Relaxed structures from a DFT study of ScCp2Cl adsorbed on Al/Sc-terminated Al3Sc(111)

They can include metastable forms and reference structures, such as a clean host or a free molecule. Learned potentials proposed many of the starting structures, and made any amorphous part.

A slab (Al84C10ClH10Sc29), relaxed in rev-vdW-DF2 with the first 56 atoms held:
134
Lattice="15.3199 0 0 -7.66 13.2674 0 0 0 27.5" pbc="T T F"
Sc 0 0 6
Al 7.66 0 6
Al 2.736 0.948 6
Al 10.396 0.948 6
Sc 5.471 1.895 6
Al 13.131 1.895 6
Al 0.547 2.843 6
Al 8.207 2.843 6
Al 3.283 3.791 6
Sc 10.943 3.791 6
Al -1.641 4.738 6
Al 6.019 4.738 6
Sc 1.094 5.686 6
Al 8.754 5.686 6
Al -3.83 6.634 6
Al 3.83 6.634 6
Al -1.094 7.581 6
Sc 6.566 7.581 6
Al 1.641 8.529 6
Al 9.301 8.529 6
Sc -3.283 9.477 6
Al 4.377 9.477 6
Al -0.547 10.424 6
Al 7.113 10.424 6
Al -5.471 11.372 6
Sc 2.189 11.372 6
Al -2.736 12.32 6
Al 4.924 12.32 6
Al 6.019 0.316 8.364
Al 13.678 0.316 8.364
Al 1.094 1.264 8.364
Sc 8.754 1.264 8.364
Al 3.83 2.211 8.364
Al 11.49 2.211 8.364
Sc -1.094 3.159 8.364
Al 6.566 3.159 8.364
Al 1.641 4.107 8.364
Al 9.301 4.107 8.364
Sc 4.377 5.054 8.364
Al 12.037 5.054 8.364
Al -0.547 6.002 8.364
Al 7.113 6.002 8.364
Al 2.189 6.95 8.364
Sc 9.848 6.95 8.364
Al -2.736 7.897 8.364
Al 4.924 7.897 8.364
Sc 0 8.845 8.364
Al 7.66 8.845 8.364
Al -4.924 9.793 8.364
Al 2.736 9.793 8.364
Al -2.189 10.74 8.364
Sc 5.471 10.74 8.364
Al 0.547 11.688 8.364
Al 8.207 11.688 8.364
Sc -4.377 12.636 8.364
Al 3.283 12.636 8.364
Sc 12.042 0.642 10.722
Sc 2.191 2.525 10.728
Sc 7.665 4.432 10.718
Sc -2.181 6.326 10.748
Al 0.549 7.281 10.742
Sc 3.301 8.203 10.688
Sc 8.749 10.114 10.722
Al 4.357 0.604 10.781
Al -0.554 1.608 10.775
Al 7.141 1.594 10.752
Al 9.824 2.504 10.789
Al 4.92 3.503 10.767
Al 12.617 3.476 10.78
Al -0.02 4.398 10.766
Al 2.778 5.354 10.764
Al 10.39 5.404 10.78
Al 5.461 6.295 10.777
Al 8.244 7.265 10.783
Al -4.396 8.198 10.793
Al -1.63 9.142 10.768
Al 6.006 9.196 10.78
Al 1.105 10.094 10.785
Al -3.828 11.066 10.783
Al 3.846 11.057 10.817
Sc -1.07 12 10.76
Al 6.534 11.982 10.783
Al -5.979 12.948 10.781
Al 1.657 12.969 10.787
Sc 1.092 5.671 13.031
Sc 15.308 0.004 13.065
Al 7.664 0.155 13.124
Sc 5.464 1.924 13.059
Sc 10.947 3.801 13.071
Sc 6.561 7.59 13.067
Al 1.634 8.479 13.066
Al -0.61 10.35 13.146
Al 3.835 6.61 13.234
Al 9.295 8.511 13.244
Sc -3.271 9.474 13.156
Al -5.478 11.42 13.202
Sc 2.133 11.364 13.211
Al -2.753 12.362 13.198
Al 2.736 0.931 13.276
Al 10.384 0.968 13.262
Al 13.14 1.92 13.261
Al 0.532 2.847 13.266
Al 8.213 2.868 13.268
Al 3.293 3.82 13.26
Al -1.634 4.716 13.253
Al 6.001 4.758 13.259
Al 8.763 5.716 13.266
Al 11.458 6.631 13.265
Al -1.089 7.594 13.296
Al 4.375 9.487 13.253
Al 7.084 10.434 13.253
Al 4.913 12.304 13.263
H -3.995 10.115 15.108
Cl 0.511 11.078 15.373
H 0.339 6.093 15.666
H 2.107 8.171 15.724
C -3.302 9.878 15.937
Sc -0.967 8.978 16.236
H -2.315 11.858 16.271
C 0.408 6.882 16.415
H -3.966 7.823 16.532
C 1.331 7.956 16.456
C -2.561 10.865 16.641
C -3.426 8.735 16.78
C -0.413 6.961 17.569
C 1.091 8.694 17.643
H -1.214 6.272 17.829
C -2.195 10.322 17.894
C -2.754 9.015 17.984
H 1.633 9.582 17.959
C 0.03 8.071 18.337
H -1.611 10.824 18.662
H -2.673 8.341 18.832
H -0.373 8.391 19.294

A slab (Al84C10ClH10Sc29), relaxed in rev-vdW-DF2 with the first 56 atoms held:
134
Lattice="15.3199 0 0 -7.66 13.2674 0 0 0 27.5" pbc="T T F"
Sc 0 0 6
Al 7.66 0 6
Al 2.736 0.948 6
Al 10.396 0.948 6
Sc 5.471 1.895 6
Al 13.131 1.895 6
Al 0.547 2.843 6
Al 8.207 2.843 6
Al 3.283 3.791 6
Sc 10.943 3.791 6
Al -1.641 4.738 6
Al 6.019 4.738 6
Sc 1.094 5.686 6
Al 8.754 5.686 6
Al -3.83 6.634 6
Al 3.83 6.634 6
Al -1.094 7.581 6
Sc 6.566 7.581 6
Al 1.641 8.529 6
Al 9.301 8.529 6
Sc -3.283 9.477 6
Al 4.377 9.477 6
Al -0.547 10.424 6
Al 7.113 10.424 6
Al -5.471 11.372 6
Sc 2.189 11.372 6
Al -2.736 12.32 6
Al 4.924 12.32 6
Al 6.019 0.316 8.364
Al 13.678 0.316 8.364
Al 1.094 1.264 8.364
Sc 8.754 1.264 8.364
Al 3.83 2.211 8.364
Al 11.49 2.211 8.364
Sc -1.094 3.159 8.364
Al 6.566 3.159 8.364
Al 1.641 4.107 8.364
Al 9.301 4.107 8.364
Sc 4.377 5.054 8.364
Al 12.037 5.054 8.364
Al -0.547 6.002 8.364
Al 7.113 6.002 8.364
Al 2.189 6.95 8.364
Sc 9.848 6.95 8.364
Al -2.736 7.897 8.364
Al 4.924 7.897 8.364
Sc 0 8.845 8.364
Al 7.66 8.845 8.364
Al -4.924 9.793 8.364
Al 2.736 9.793 8.364
Al -2.189 10.74 8.364
Sc 5.471 10.74 8.364
Al 0.547 11.688 8.364
Al 8.207 11.688 8.364
Sc -4.377 12.636 8.364
Al 3.283 12.636 8.364
Sc 12.037 0.636 10.723
Sc 2.189 2.524 10.72
Sc 7.658 4.427 10.726
Sc -2.192 6.318 10.719
Sc 3.283 8.224 10.735
Sc 8.756 10.11 10.726
Sc -1.095 12.01 10.716
Al 4.358 0.608 10.779
Al -0.558 1.607 10.772
Al 7.146 1.579 10.781
Al 9.828 2.507 10.779
Al 4.913 3.51 10.777
Al 12.618 3.467 10.776
Al -0.004 4.417 10.811
Al 2.739 5.372 10.806
Al 10.381 5.399 10.776
Al 5.446 6.295 10.768
Al 0.553 7.282 10.828
Al 8.24 7.263 10.775
Al -4.402 8.191 10.776
Al -1.617 9.162 10.755
Al 6.015 9.192 10.76
Al 1.068 10.082 10.794
Al -3.841 11.087 10.772
Al 3.856 11.062 10.772
Al 6.544 11.981 10.78
Al -5.985 12.943 10.778
Al 1.633 12.981 10.779
Sc 5.477 1.893 13.067
Sc 10.932 3.79 13.066
Sc 6.565 7.588 13.053
Al -1.089 7.65 13.138
Sc -3.283 9.483 13.056
Sc 2.193 11.38 13.074
Sc 7.66 13.258 13.065
Al 0.495 2.793 13.181
Al 3.342 3.787 13.189
Al -1.683 4.679 13.185
Al 3.853 6.602 13.157
Al 4.402 9.537 13.177
Al -0.539 10.42 13.198
Al 7.674 0.02 13.258
Al 2.741 0.925 13.265
Al 10.375 0.954 13.263
Al 13.136 1.903 13.268
Al 8.21 2.826 13.258
Al 6.003 4.747 13.264
Sc 1.087 5.677 13.312
Al 8.764 5.713 13.262
Al 11.473 6.64 13.262
Al 9.306 8.512 13.263
Al 7.095 10.429 13.26
Al -5.453 11.389 13.263
Al -2.748 12.325 13.26
Al 4.93 12.313 13.263
Al 1.655 8.544 13.386
H 4.438 8.195 15.537
Cl 0.941 5.343 15.802
H -1.49 7.847 15.793
H -0.184 10.192 16.102
H 3.979 5.642 16.272
C 4.012 7.867 16.485
C -0.894 8.141 16.656
Sc 1.552 7.616 16.754
C -0.209 9.373 16.82
C 3.793 6.527 16.878
C 3.616 8.717 17.553
H 3.672 9.804 17.557
C -0.688 7.364 17.821
H -1.072 6.361 17.992
C 0.423 9.356 18.087
C 3.26 6.543 18.194
H 1.021 10.158 18.512
C 3.175 7.893 18.616
C 0.128 8.11 18.706
H 2.971 5.67 18.776
H 2.824 8.238 19.584
H 0.451 7.79 19.693

A slab (Al84C10ClH10Sc29), relaxed in rev-vdW-DF2 with the first 56 atoms held:
134
Lattice="15.3199 0 0 -7.66 13.2674 0 0 0 27.5" pbc="T T F"
Sc 0 0 6
Al 7.66 0 6
Al 2.736 0.948 6
Al 10.396 0.948 6
Sc 5.471 1.895 6
Al 13.131 1.895 6
Al 0.547 2.843 6
Al 8.207 2.843 6
Al 3.283 3.791 6
Sc 10.943 3.791 6
Al -1.641 4.738 6
Al 6.019 4.738 6
Sc 1.094 5.686 6
Al 8.754 5.686 6
Al -3.83 6.634 6
Al 3.83 6.634 6
Al -1.094 7.581 6
Sc 6.566 7.581 6
Al 1.641 8.529 6
Al 9.301 8.529 6
Sc -3.283 9.477 6
Al 4.377 9.477 6
Al -0.547 10.424 6
Al 7.113 10.424 6
Al -5.471 11.372 6
Sc 2.189 11.372 6
Al -2.736 12.32 6
Al 4.924 12.32 6
Al 6.019 0.316 8.364
Al 13.678 0.316 8.364
Al 1.094 1.264 8.364
Sc 8.754 1.264 8.364
Al 3.83 2.211 8.364
Al 11.49 2.211 8.364
Sc -1.094 3.159 8.364
Al 6.566 3.159 8.364
Al 1.641 4.107 8.364
Al 9.301 4.107 8.364
Sc 4.377 5.054 8.364
Al 12.037 5.054 8.364
Al -0.547 6.002 8.364
Al 7.113 6.002 8.364
Al 2.189 6.95 8.364
Sc 9.848 6.95 8.364
Al -2.736 7.897 8.364
Al 4.924 7.897 8.364
Sc 0 8.845 8.364
Al 7.66 8.845 8.364
Al -4.924 9.793 8.364
Al 2.736 9.793 8.364
Al -2.189 10.74 8.364
Sc 5.471 10.74 8.364
Al 0.547 11.688 8.364
Al 8.207 11.688 8.364
Sc -4.377 12.636 8.364
Al 3.283 12.636 8.364
Sc 12.037 0.632 10.725
Sc 2.19 2.531 10.724
Sc 7.657 4.423 10.716
Sc -2.193 6.314 10.737
Sc 3.28 8.216 10.726
Sc 8.753 10.113 10.718
Sc -1.092 12.012 10.722
Al 4.356 0.616 10.774
Al -0.557 1.611 10.778
Al 7.15 1.579 10.78
Al 9.83 2.507 10.782
Al 4.914 3.506 10.774
Al 12.607 3.467 10.77
Al -0.016 4.399 10.764
Al 2.767 5.367 10.775
Al 10.382 5.408 10.791
Al 5.447 6.298 10.774
Al 0.534 7.299 10.767
Al 8.229 7.262 10.755
Al -4.38 8.199 10.832
Al -1.637 9.165 10.806
Al 6.004 9.192 10.772
Al 1.071 10.084 10.779
Al -3.83 11.067 10.807
Al 3.861 11.052 10.78
Al 6.542 11.983 10.78
Al -5.984 12.953 10.776
Al 1.635 12.986 10.777
Sc -0.006 0.01 13.066
Sc 5.475 1.915 13.064
Sc 10.945 3.79 13.074
Sc 1.093 5.688 13.056
Sc 6.564 7.583 13.054
Al 9.287 8.473 13.137
Sc 2.198 11.379 13.068
Al -1.64 4.679 13.171
Al 8.764 5.698 13.202
Al -1.054 7.612 13.165
Al -0.487 10.416 13.185
Al -5.484 11.45 13.187
Al -2.764 12.397 13.18
Al 7.674 0.027 13.267
Al 2.738 0.951 13.267
Al 10.379 0.958 13.264
Al 13.14 1.907 13.264
Al 8.215 2.83 13.259
Al 0.528 2.851 13.263
Al 3.294 3.821 13.259
Al 6.003 4.752 13.254
Al 3.836 6.617 13.26
Al 1.628 8.535 13.265
Sc -3.282 9.498 13.308
Al 4.392 9.496 13.269
Al 7.097 10.433 13.258
Al 4.932 12.301 13.257
Al 11.492 6.627 13.389
H -1.271 5.88 15.536
H 8.817 8.733 15.799
Cl -3.249 9.877 15.796
H 8.947 6.045 16.063
H -0.646 8.361 16.375
C -1.548 6.321 16.493
C 9.214 8.189 16.655
C 9.28 6.779 16.796
Sc -3.682 7.568 16.759
C -1.197 7.615 16.942
H -2.687 4.663 17.479
C -2.287 5.675 17.521
C 9.736 8.774 17.834
H -5.484 9.84 18.024
C 9.846 6.492 18.061
C -1.72 7.774 18.253
H 10.024 5.5 18.471
C -2.368 6.567 18.616
C 10.128 7.729 18.704
H -1.631 8.665 18.872
H -2.853 6.365 19.567
H 10.554 7.855 19.696

A slab (Al84C10ClH10Sc29), relaxed in rev-vdW-DF2 with the first 56 atoms held:
134
Lattice="15.3199 0 0 -7.66 13.2674 0 0 0 27.5" pbc="T T F"
Sc 0 0 6
Al 7.66 0 6
Al 2.736 0.948 6
Al 10.396 0.948 6
Sc 5.471 1.895 6
Al 13.131 1.895 6
Al 0.547 2.843 6
Al 8.207 2.843 6
Al 3.283 3.791 6
Sc 10.943 3.791 6
Al -1.641 4.738 6
Al 6.019 4.738 6
Sc 1.094 5.686 6
Al 8.754 5.686 6
Al -3.83 6.634 6
Al 3.83 6.634 6
Al -1.094 7.581 6
Sc 6.566 7.581 6
Al 1.641 8.529 6
Al 9.301 8.529 6
Sc -3.283 9.477 6
Al 4.377 9.477 6
Al -0.547 10.424 6
Al 7.113 10.424 6
Al -5.471 11.372 6
Sc 2.189 11.372 6
Al -2.736 12.32 6
Al 4.924 12.32 6
Al 6.019 0.316 8.364
Al 13.678 0.316 8.364
Al 1.094 1.264 8.364
Sc 8.754 1.264 8.364
Al 3.83 2.211 8.364
Al 11.49 2.211 8.364
Sc -1.094 3.159 8.364
Al 6.566 3.159 8.364
Al 1.641 4.107 8.364
Al 9.301 4.107 8.364
Sc 4.377 5.054 8.364
Al 12.037 5.054 8.364
Al -0.547 6.002 8.364
Al 7.113 6.002 8.364
Al 2.189 6.95 8.364
Sc 9.848 6.95 8.364
Al -2.736 7.897 8.364
Al 4.924 7.897 8.364
Sc 0 8.845 8.364
Al 7.66 8.845 8.364
Al -4.924 9.793 8.364
Al 2.736 9.793 8.364
Al -2.189 10.74 8.364
Sc 5.471 10.74 8.364
Al 0.547 11.688 8.364
Al 8.207 11.688 8.364
Sc -4.377 12.636 8.364
Al 3.283 12.636 8.364
Sc 12.039 0.641 10.72
Sc 2.189 2.526 10.725
Sc 7.661 4.427 10.724
Sc -2.191 6.319 10.716
Sc 3.281 8.207 10.728
Sc 8.751 10.111 10.726
Sc -1.095 12.01 10.717
Al 4.353 0.611 10.78
Al -0.553 1.613 10.777
Al 7.147 1.582 10.776
Al 9.826 2.51 10.777
Al 4.915 3.507 10.777
Al 12.621 3.475 10.78
Al -0.018 4.403 10.783
Al 2.76 5.361 10.773
Al 10.386 5.401 10.775
Al 5.456 6.294 10.764
Al 0.536 7.302 10.792
Al 8.241 7.262 10.774
Al -4.401 8.194 10.775
Al -1.618 9.157 10.759
Al 6.006 9.193 10.763
Al 1.095 10.095 10.833
Al -3.845 11.087 10.774
Al 3.833 11.06 10.81
Al 6.54 11.979 10.781
Al -5.988 12.947 10.78
Al 1.642 12.962 10.812
Sc 0.007 0.006 13.069
Sc 5.464 1.906 13.065
Sc 10.946 3.809 13.065
Sc 1.097 5.684 13.076
Sc 6.563 7.584 13.051
Sc -3.286 9.478 13.057
Al -0.57 10.372 13.132
Al 7.646 0.081 13.186
Al 10.369 1.018 13.191
Al 3.828 6.585 13.182
Al -1.084 7.592 13.207
Al 4.406 9.502 13.159
Al 4.974 12.312 13.192
Al 2.743 0.927 13.258
Al 13.145 1.923 13.265
Al 8.208 2.846 13.268
Al 0.531 2.852 13.265
Al 3.291 3.804 13.264
Al -1.633 4.726 13.259
Al 5.998 4.75 13.264
Al 8.765 5.716 13.26
Al 11.474 6.646 13.254
Al 9.306 8.513 13.259
Al 7.093 10.429 13.258
Al -5.458 11.391 13.268
Sc 2.181 11.387 13.325
Al -2.749 12.328 13.265
Al 1.655 8.514 13.377
H 4.546 7.755 15.584
H -0.954 9.777 15.758
Cl 2.087 11.692 15.822
H 4.95 10.382 16.067
H -0.271 7.212 16.226
C 4.29 8.288 16.5
C -0.453 9.403 16.649
Sc 2.043 9.325 16.756
C 4.516 9.661 16.758
C -0.092 8.052 16.896
C 3.689 7.711 17.649
H 3.406 6.667 17.763
C -0.068 10.174 17.77
H -0.197 11.248 17.877
C 4.056 9.937 18.071
C 0.519 7.99 18.171
C 3.564 8.73 18.627
H 4.076 10.908 18.562
H 0.901 7.095 18.654
C 0.541 9.307 18.71
H 3.158 8.607 19.626
H 0.93 9.596 19.683

A slab (Al84C10ClH10Sc29), relaxed in rev-vdW-DF2 with the first 56 atoms held:
134
Lattice="15.3199 0 0 -7.66 13.2674 0 0 0 27.5" pbc="T T F"
Sc 0 0 6
Al 7.66 0 6
Al 2.736 0.948 6
Al 10.396 0.948 6
Sc 5.471 1.895 6
Al 13.131 1.895 6
Al 0.547 2.843 6
Al 8.207 2.843 6
Al 3.283 3.791 6
Sc 10.943 3.791 6
Al -1.641 4.738 6
Al 6.019 4.738 6
Sc 1.094 5.686 6
Al 8.754 5.686 6
Al -3.83 6.634 6
Al 3.83 6.634 6
Al -1.094 7.581 6
Sc 6.566 7.581 6
Al 1.641 8.529 6
Al 9.301 8.529 6
Sc -3.283 9.477 6
Al 4.377 9.477 6
Al -0.547 10.424 6
Al 7.113 10.424 6
Al -5.471 11.372 6
Sc 2.189 11.372 6
Al -2.736 12.32 6
Al 4.924 12.32 6
Al 6.019 0.316 8.364
Al 13.678 0.316 8.364
Al 1.094 1.264 8.364
Sc 8.754 1.264 8.364
Al 3.83 2.211 8.364
Al 11.49 2.211 8.364
Sc -1.094 3.159 8.364
Al 6.566 3.159 8.364
Al 1.641 4.107 8.364
Al 9.301 4.107 8.364
Sc 4.377 5.054 8.364
Al 12.037 5.054 8.364
Al -0.547 6.002 8.364
Al 7.113 6.002 8.364
Al 2.189 6.95 8.364
Sc 9.848 6.95 8.364
Al -2.736 7.897 8.364
Al 4.924 7.897 8.364
Sc 0 8.845 8.364
Al 7.66 8.845 8.364
Al -4.924 9.793 8.364
Al 2.736 9.793 8.364
Al -2.189 10.74 8.364
Sc 5.471 10.74 8.364
Al 0.547 11.688 8.364
Al 8.207 11.688 8.364
Sc -4.377 12.636 8.364
Al 3.283 12.636 8.364
Sc 12.038 0.632 10.726
Sc 2.208 2.553 10.708
Al 12.617 3.471 10.747
Sc 7.664 4.408 10.707
Sc -2.173 6.301 10.709
Sc 3.269 8.224 10.716
Sc 8.764 10.1 10.68
Sc -1.096 12.014 10.716
Al 4.352 0.612 10.785
Al -0.523 1.564 10.839
Al 7.146 1.578 10.777
Al 9.827 2.498 10.771
Al 4.925 3.528 10.786
Al -0.01 4.407 10.766
Al 2.787 5.384 10.787
Al 10.384 5.404 10.771
Al 5.475 6.324 10.842
Al 8.198 7.244 10.783
Al 0.531 7.301 10.776
Al -4.361 8.191 10.753
Al -1.631 9.158 10.811
Al 6.011 9.172 10.811
Al 1.055 10.088 10.779
Al 3.865 11.046 10.769
Al -3.839 11.098 10.796
Al 6.588 12.03 10.83
Al 1.626 12.98 10.773
Al -6.032 12.968 10.859
Sc 10.943 3.786 13.045
Al 9.383 8.38 12.982
Sc 5.483 1.919 13.07
Al 13.116 2.007 13.106
Al 0.542 2.932 13.131
Sc 1.098 5.714 13.064
Al 7.047 10.482 13.064
Sc 2.158 11.375 13.058
Al -5.41 11.467 13.149
Al 4.862 12.246 13.135
Al 2.788 0.958 13.18
Al 8.792 5.647 13.218
Al 11.512 6.591 13.219
Sc -3.348 9.483 13.17
Al 4.343 9.518 13.207
Al -2.729 12.349 13.233
Al 7.662 0.023 13.267
Al 10.383 0.951 13.278
Al 8.215 2.825 13.265
Al 3.301 3.828 13.273
Al -1.625 4.731 13.261
Al 6.017 4.759 13.266
Al 3.84 6.636 13.258
Al -1.105 7.602 13.275
Al 1.603 8.548 13.258
Al -0.57 10.414 13.275
Sc 6.632 7.659 13.359
Sc 15.273 0.015 13.704
Sc 8.947 9.783 15.338
H -3.073 9.243 15.47
C 14.193 1.105 15.739
H 13.453 1.904 15.717
Cl 6.971 8.271 15.818
C 6.249 12.985 15.842
C 0.279 1.281 15.871
H 0.807 2.232 15.908
H 5.26 12.535 15.895
C -3.997 9.416 16.046
C 0.864 0.009 16.079
C 7.481 12.308 16.055
H -5.742 13.09 16.265
H 10.608 7.326 16.413
H 7.522 11.275 16.419
H -3.958 11.624 16.37
C -4.78 8.389 16.641
C -4.4 10.658 16.606
C -5.439 10.398 17.535
C 9.653 8.994 17.561
H -5.955 11.139 18.141
H 8.913 8.477 18.166
